Ru5Al2 (R-3m)

This crystal was derived from Fe5Al2 (R-3m; itself a constructed crystal) by replacing Fe by Ru.

The geometry is from PBEsol (VASP, 500 eV cutoff) under symmetry constraints. Single-point runs followed with mBEEF (VASP) and r2SCAN (VASP). Values from the machine-learned potential SevenNet-0 follow a separate relaxation.

Computing times, on virtual CPUs of a shared Intel Xeon server
Method | k-points | One run
PBEsol (VASP) | 10×10×10 | not given
mBEEF (VASP) | 10×10×10 | not given
r2SCAN (VASP) | 10×10×10 | not given
SevenNet-0 | n/a | under 1 s on 1 CPU
PBEsol+DMFT (w2dynamics) | 10×10×10 | 17 min on 8 CPUs
One run is the wall time to compute the 7-atom cell from scratch, at fixed geometry with those k-points, plus any analysis of its bands, orbitals and charges, which differs between methods. DMFT's k-points and times are for primitive cells, which can have fewer atoms, and one run covers its bands and all the iterations of its loop.

A machine-learned potential finds that this structure, once disturbed, distorts and gains at least 154 meV per atom. mBEEF is a meta-GGA that was fitted to molecules, solids and adsorption together. The density of states is a broadened average over interpolated bands, and can be 20% or more from the value at the Fermi level itself. The spins were started parallel, and another order may lie lower.

data_Ru5Al2
_symmetry_space_group_name_H-M 'R-3m'
_symmetry_Int_Tables_number 166
_cell_length_a 4.197
_cell_length_b 4.197
_cell_length_c 18.768
_cell_angle_alpha 90
_cell_angle_beta 90
_cell_angle_gamma 120
loop_
_atom_site_label
_atom_site_fract_x
_atom_site_fract_y
_atom_site_fract_z
Al1 0 0 0.4254
Ru1 0 0 0
Ru2 0 0 0.1382
Ru3 0 0 0.2842

Method | Formation energy (eV/atom) | Spin moment per atom (μB) | Volume per atom (Å³) | Density of states at E_F (states/eV per atom)
PBEsol | −0.023 | 0.24 | 13.64 | 0.92
SevenNet-0 | −0.214 | n/a | 13.83 | n/a
mBEEF | n/a | 0.29 | n/a | 0.68
r2SCAN | n/a | 0.31 | n/a | 0.71

It has no band gap in PBEsol, and the states at the Fermi level are mainly Ru d. Dynamical mean-field theory (PBEsol+DMFT in w2dynamics; U = 4.7 eV and J = 0.62 eV on Ru d) describes the paramagnet at 600 K. Such results depend on U and J. The paramagnet is a bad metal, in which d electrons of Ru scatter too strongly to form quasiparticles, so it has no mass enhancement. It has unscreened d moments of up to 0.9 μB.

At 0 K, SevenNet-0 finds it unstable against strain.